Relaxed structures from a DFT study of CH3NCH2 adsorbed on Si/Ti-terminated C54-TiSi2(131) (axes a < b < c)

They can include metastable forms and reference structures, such as a clean host or a free molecule. Learned potentials proposed many of the starting structures, and made any amorphous part.

A slab (C2H5NSi48Ti24), relaxed in rev-vdW-DF2 with the first 36 atoms held:
80
Lattice="11.2998 0 0 -0.3276 9.7828 0 0 0 25" pbc="T T F"
Ti 2.534 0.134 6.02
Si -0.004 1.211 6
Si 8.731 2.317 6.04
Ti 6.192 3.394 6.02
Si 3.653 4.472 6
Si 1.088 5.578 6.04
Ti 9.849 6.655 6.02
Si 7.311 7.733 6
Si 4.746 8.839 6.04
Si 6.667 0.95 6.575
Si 4.103 2.057 6.615
Ti 1.564 3.134 6.596
Si 10.325 4.211 6.575
Si 7.76 5.317 6.615
Ti 5.221 6.395 6.596
Si 2.682 7.472 6.575
Si 0.117 8.578 6.615
Ti 8.879 9.656 6.596
Si 4.083 0.167 8.302
Si 1.518 1.274 8.342
Ti 10.279 2.351 8.322
Si 7.74 3.428 8.302
Si 5.175 4.535 8.342
Ti 2.636 5.612 8.322
Si 0.098 6.689 8.302
Si 8.832 7.796 8.342
Ti 6.294 8.873 8.322
Si 8.189 1.013 8.918
Ti 5.651 2.09 8.898
Si 3.112 3.168 8.878
Si 0.547 4.274 8.918
Ti 9.308 5.351 8.898
Si 6.769 6.428 8.878
Si 4.204 7.535 8.918
Ti 1.666 8.612 8.898
Si 10.427 9.69 8.878
Si 0.5 2.386 10.637
Si 4.171 5.661 10.618
Si 7.842 8.943 10.62
Si 5.596 0.253 10.669
Ti 3.033 1.323 10.688
Si 9.243 3.524 10.684
Ti 6.695 4.596 10.679
Si 1.622 6.769 10.667
Ti 10.364 7.825 10.661
Si 7.186 2.148 11.165
Ti 2.096 4.303 11.208
Si 10.888 5.391 11.192
Si 8.256 6.547 11.242
Ti 5.751 7.578 11.202
Si 3.251 8.653 11.162
Si 0.647 9.734 11.196
Si 4.587 3.274 11.277
Ti 9.717 1.082 11.398
Si 8.271 4.603 12.845
Ti 7.141 0.278 12.892
Si 4.679 1.298 12.896
Ti 3.138 6.805 12.886
Si 0.672 7.821 12.93
Si 9.306 8.901 12.937
Si 1.961 2.448 12.957
Ti 10.76 3.54 12.962
Si 5.615 5.757 12.965
Ti 6.158 3.289 13.417
Ti 9.864 6.505 13.442
Ti 2.267 9.744 13.391
Si 0.104 0.875 13.541
Si 3.614 4.313 13.491
Si 1.096 5.364 13.507
Si 7.259 7.566 13.505
Si 4.774 8.628 13.512
Si 8.569 2.248 13.595
N 9.871 2.73 14.836
C 10.73 1.59 15.212
H 8.781 4.337 15.686
H 10.171 0.84 15.808
H 0.278 1.954 15.821
C 9.468 3.534 15.999
H 10.359 3.992 16.461
H 8.957 2.905 16.751

A slab (C2H5NSi48Ti24), relaxed in rev-vdW-DF2 with the first 36 atoms held:
80
Lattice="11.2998 0 0 -0.3276 9.7828 0 0 0 25" pbc="T T F"
Ti 2.534 0.134 6.02
Si -0.004 1.211 6
Si 8.731 2.317 6.04
Ti 6.192 3.394 6.02
Si 3.653 4.472 6
Si 1.088 5.578 6.04
Ti 9.849 6.655 6.02
Si 7.311 7.733 6
Si 4.746 8.839 6.04
Si 6.667 0.95 6.575
Si 4.103 2.057 6.615
Ti 1.564 3.134 6.596
Si 10.325 4.211 6.575
Si 7.76 5.317 6.615
Ti 5.221 6.395 6.596
Si 2.682 7.472 6.575
Si 0.117 8.578 6.615
Ti 8.879 9.656 6.596
Si 4.083 0.167 8.302
Si 1.518 1.274 8.342
Ti 10.279 2.351 8.322
Si 7.74 3.428 8.302
Si 5.175 4.535 8.342
Ti 2.636 5.612 8.322
Si 0.098 6.689 8.302
Si 8.832 7.796 8.342
Ti 6.294 8.873 8.322
Si 8.189 1.013 8.918
Ti 5.651 2.09 8.898
Si 3.112 3.168 8.878
Si 0.547 4.274 8.918
Ti 9.308 5.351 8.898
Si 6.769 6.428 8.878
Si 4.204 7.535 8.918
Ti 1.666 8.612 8.898
Si 10.427 9.69 8.878
Si 0.51 2.394 10.625
Si 4.168 5.65 10.637
Ti 10.353 7.841 10.636
Si 7.841 8.907 10.602
Si 5.606 0.262 10.687
Ti 3.05 1.325 10.696
Si 9.254 3.523 10.678
Ti 6.699 4.593 10.674
Si 1.638 6.762 10.657
Si 0.933 0.007 11.245
Ti 9.725 1.05 11.218
Si 7.225 2.166 11.173
Ti 2.077 4.295 11.23
Si 10.882 5.406 11.18
Ti 5.753 7.56 11.216
Si 3.226 8.658 11.211
Si 4.599 3.263 11.293
Si 8.259 6.532 11.296
Si 0.59 7.795 12.738
Ti 7.214 0.317 12.848
Ti 10.8 3.536 12.881
Si 8.334 4.542 12.911
Si 5.671 5.701 12.924
Si 4.663 1.259 12.982
Si 1.977 2.447 12.996
Si 9.34 8.986 12.959
Ti 3.102 6.901 13.061
Ti 6.2 3.261 13.447
Ti 9.853 6.515 13.445
Si 4.97 8.682 13.45
Si -0.026 1.066 13.501
Si 8.75 2.153 13.538
Si 3.603 4.341 13.498
Si 1.072 5.379 13.523
Si 7.356 7.594 13.504
Ti 2.205 9.665 13.493
N 2.731 8.146 14.836
C 4.169 8.082 15.123
H 4.484 7.098 15.532
H 0.836 7.816 15.716
H 4.491 8.843 15.862
C 1.901 7.812 15.998
H 2.153 6.809 16.388
H 2.046 8.548 16.81

A slab (C2H5NSi48Ti24), relaxed in rev-vdW-DF2 with the first 36 atoms held:
80
Lattice="11.2998 0 0 -0.3276 9.7828 0 0 0 25" pbc="T T F"
Ti 2.534 0.134 6.02
Si -0.004 1.211 6
Si 8.731 2.317 6.04
Ti 6.192 3.394 6.02
Si 3.653 4.472 6
Si 1.088 5.578 6.04
Ti 9.849 6.655 6.02
Si 7.311 7.733 6
Si 4.746 8.839 6.04
Si 6.667 0.95 6.575
Si 4.103 2.057 6.615
Ti 1.564 3.134 6.596
Si 10.325 4.211 6.575
Si 7.76 5.317 6.615
Ti 5.221 6.395 6.596
Si 2.682 7.472 6.575
Si 0.117 8.578 6.615
Ti 8.879 9.656 6.596
Si 4.083 0.167 8.302
Si 1.518 1.274 8.342
Ti 10.279 2.351 8.322
Si 7.74 3.428 8.302
Si 5.175 4.535 8.342
Ti 2.636 5.612 8.322
Si 0.098 6.689 8.302
Si 8.832 7.796 8.342
Ti 6.294 8.873 8.322
Si 8.189 1.013 8.918
Ti 5.651 2.09 8.898
Si 3.112 3.168 8.878
Si 0.547 4.274 8.918
Ti 9.308 5.351 8.898
Si 6.769 6.428 8.878
Si 4.204 7.535 8.918
Ti 1.666 8.612 8.898
Si 10.427 9.69 8.878
Si 0.531 2.411 10.619
Si 9.246 3.503 10.646
Ti 6.712 4.564 10.627
Si 4.162 5.645 10.638
Si 7.826 8.919 10.62
Si 5.596 0.257 10.676
Ti 3.038 1.332 10.705
Si 1.605 6.784 10.685
Ti 10.36 7.856 10.701
Si 10.836 5.399 11.148
Ti 9.732 1.053 11.204
Si 7.229 2.132 11.169
Si 4.648 3.229 11.188
Ti 5.742 7.572 11.218
Si 3.24 8.66 11.194
Si 0.944 0.019 11.275
Si 8.238 6.528 11.269
Ti 2.072 4.344 11.393
Si 5.763 5.667 12.837
Ti 7.123 0.287 12.881
Si 4.668 1.293 12.942
Ti 10.763 3.511 12.852
Si 8.333 4.53 12.858
Si 0.675 7.815 12.917
Si 1.976 2.437 13.036
Ti 3.167 6.764 12.971
Si 9.274 9.017 12.974
Ti 6.234 3.237 13.411
Ti 9.791 6.536 13.405
Si 11.243 1.042 13.504
Si 8.752 2.093 13.532
Si 3.779 4.207 13.518
Si 7.276 7.609 13.499
Si 4.733 8.659 13.493
Ti 2.226 9.772 13.45
Si 0.872 5.447 13.61
N 3.354 5.495 14.798
C 1.949 5.46 15.229
H 5.32 5.738 15.568
H 1.736 4.564 15.846
H 1.718 6.353 15.838
C 4.279 5.707 15.923
H 4.056 6.672 16.404
H 4.172 4.897 16.669

A slab (C2H5NSi48Ti24), relaxed in rev-vdW-DF2 with the first 36 atoms held:
80
Lattice="11.2998 0 0 -0.3276 9.7828 0 0 0 25" pbc="T T F"
Ti 2.534 0.134 6.02
Si -0.004 1.211 6
Si 8.731 2.317 6.04
Ti 6.192 3.394 6.02
Si 3.653 4.472 6
Si 1.088 5.578 6.04
Ti 9.849 6.655 6.02
Si 7.311 7.733 6
Si 4.746 8.839 6.04
Si 6.667 0.95 6.575
Si 4.103 2.057 6.615
Ti 1.564 3.134 6.596
Si 10.325 4.211 6.575
Si 7.76 5.317 6.615
Ti 5.221 6.395 6.596
Si 2.682 7.472 6.575
Si 0.117 8.578 6.615
Ti 8.879 9.656 6.596
Si 4.083 0.167 8.302
Si 1.518 1.274 8.342
Ti 10.279 2.351 8.322
Si 7.74 3.428 8.302
Si 5.175 4.535 8.342
Ti 2.636 5.612 8.322
Si 0.098 6.689 8.302
Si 8.832 7.796 8.342
Ti 6.294 8.873 8.322
Si 8.189 1.013 8.918
Ti 5.651 2.09 8.898
Si 3.112 3.168 8.878
Si 0.547 4.274 8.918
Ti 9.308 5.351 8.898
Si 6.769 6.428 8.878
Si 4.204 7.535 8.918
Ti 1.666 8.612 8.898
Si 10.427 9.69 8.878
Si 0.517 2.386 10.622
Ti 6.714 4.573 10.632
Si 4.176 5.66 10.618
Si 7.832 8.901 10.617
Si 5.59 0.259 10.679
Ti 3.042 1.327 10.679
Si 9.259 3.519 10.677
Si 1.618 6.787 10.697
Ti 10.364 7.854 10.676
Ti 9.726 1.043 11.215
Si 7.225 2.153 11.168
Si 4.613 3.266 11.249
Ti 2.094 4.303 11.189
Si 10.903 5.397 11.171
Si 3.234 8.67 11.191
Si 8.267 6.506 11.344
Ti 5.747 7.563 11.283
Si 0.622 9.777 11.285
Ti 7.129 0.334 12.866
Si 4.665 1.302 12.907
Ti 10.795 3.538 12.89
Si 8.311 4.533 12.906
Si 5.687 5.644 12.901
Ti 3.177 6.806 12.913
Si 0.704 7.813 12.945
Si 1.97 2.478 12.951
Si 9.28 8.989 12.971
Ti 6.211 3.248 13.437
Ti 2.539 0.015 13.452
Si 11.252 1.042 13.5
Si 8.757 2.117 13.547
Si 3.607 4.299 13.46
Si 1.113 5.37 13.493
Ti 9.858 6.498 13.544
Si 4.701 8.717 13.534
Si 7.224 7.691 13.563
N 9.066 6.511 15.299
C 7.721 7.051 15.34
H 6.986 6.292 15.684
H 7.662 7.921 16.026
H 10.544 5.555 16.449
C 9.521 5.947 16.555
H 8.861 5.117 16.877
H 9.518 6.71 17.356

A slab (C2H5NSi48Ti24), relaxed in rev-vdW-DF2 with the first 36 atoms held:
80
Lattice="11.2998 0 0 -0.3276 9.7828 0 0 0 25" pbc="T T F"
Ti 2.534 0.134 6.02
Si -0.004 1.211 6
Si 8.731 2.317 6.04
Ti 6.192 3.394 6.02
Si 3.653 4.472 6
Si 1.088 5.578 6.04
Ti 9.849 6.655 6.02
Si 7.311 7.733 6
Si 4.746 8.839 6.04
Si 6.667 0.95 6.575
Si 4.103 2.057 6.615
Ti 1.564 3.134 6.596
Si 10.325 4.211 6.575
Si 7.76 5.317 6.615
Ti 5.221 6.395 6.596
Si 2.682 7.472 6.575
Si 0.117 8.578 6.615
Ti 8.879 9.656 6.596
Si 4.083 0.167 8.302
Si 1.518 1.274 8.342
Ti 10.279 2.351 8.322
Si 7.74 3.428 8.302
Si 5.175 4.535 8.342
Ti 2.636 5.612 8.322
Si 0.098 6.689 8.302
Si 8.832 7.796 8.342
Ti 6.294 8.873 8.322
Si 8.189 1.013 8.918
Ti 5.651 2.09 8.898
Si 3.112 3.168 8.878
Si 0.547 4.274 8.918
Ti 9.308 5.351 8.898
Si 6.769 6.428 8.878
Si 4.204 7.535 8.918
Ti 1.666 8.612 8.898
Si 10.427 9.69 8.878
Si 5.602 0.242 10.65
Ti 3.039 1.319 10.639
Si 0.523 2.389 10.606
Si 4.172 5.661 10.629
Si 7.817 8.924 10.644
Si 9.264 3.527 10.704
Ti 6.706 4.587 10.708
Si 1.621 6.781 10.675
Ti 10.367 7.843 10.654
Ti 9.736 1.041 11.224
Si 7.209 2.129 11.176
Si 4.581 3.269 11.233
Ti 2.086 4.313 11.206
Si 10.89 5.415 11.177
Ti 5.736 7.567 11.241
Si 3.238 8.671 11.184
Si 0.945 0.004 11.279
Si 8.263 6.535 11.29
Si 4.591 1.276 12.784
Si 2.017 2.472 12.945
Ti 10.857 3.574 12.877
Ti 3.165 6.813 12.886
Si 0.697 7.8 12.894
Si 9.349 8.931 12.884
Si 8.321 4.549 12.997
Si 5.65 5.73 13.002
Ti 7.125 0.387 13.052
Ti 6.183 3.191 13.414
Ti 2.205 9.781 13.444
Si 0.043 1.066 13.47
Si 8.907 2.173 13.454
Si 3.629 4.331 13.466
Si 1.123 5.406 13.54
Ti 9.874 6.517 13.452
Si 7.282 7.609 13.512
Si 4.729 8.681 13.539
N 8.14 1.196 14.818
C 6.842 1.781 14.99
H 6.906 2.868 15.35
H 9.677 0.016 15.655
H 6.219 1.241 15.719
C 8.783 0.568 15.976
H 7.747 9.645 16.438
H 9.083 1.33 16.716
